Relaxed structures: NaBaSrO6At

In NaBaSrO6At, every Na atom was replaced by Li or K. Each began in the structure of NaBaSrO6At, and the atoms and the lattice relaxed within its symmetry.

LiBaSrO6At (F-43m), relaxed in r2SCAN (VASP):
{"group": "F-43m", "cell": {"a": 8.199}, "sites": [["At", "4b", 0, 0, 0.5], ["Ba", "4d", 0.25, 0.25, 0.75], ["Li", "4a", 0, 0, 0], ["O", "24f", 0, 0, 0.2587], ["Sr", "4c", 0.25, 0.25, 0.25]]}

LiBaSrO6At (F-43m), relaxed in HSE06 (VASP):
{"group": "F-43m", "cell": {"a": 8.196}, "sites": [["At", "4b", 0, 0, 0.5], ["Ba", "4c", 0.25, 0.25, 0.25], ["Li", "4a", 0, 0, 0], ["O", "24f", 0, 0, 0.2607], ["Sr", "4d", 0.25, 0.25, 0.75]]}

KBaSrO6At (F-43m), relaxed in r2SCAN (VASP):
{"group": "F-43m", "cell": {"a": 8.741}, "sites": [["At", "4b", 0, 0, 0.5], ["Ba", "4d", 0.25, 0.25, 0.75], ["K", "4a", 0, 0, 0], ["O", "24f", 0, 0, 0.2747], ["Sr", "4c", 0.25, 0.25, 0.25]]}

KBaSrO6At (F-43m), relaxed in HSE06 (VASP):
{"group": "F-43m", "cell": {"a": 8.738}, "sites": [["At", "4b", 0, 0, 0.5], ["Ba", "4d", 0.25, 0.25, 0.75], ["K", "4a", 0, 0, 0], ["O", "24f", 0, 0, 0.2763], ["Sr", "4c", 0.25, 0.25, 0.25]]}
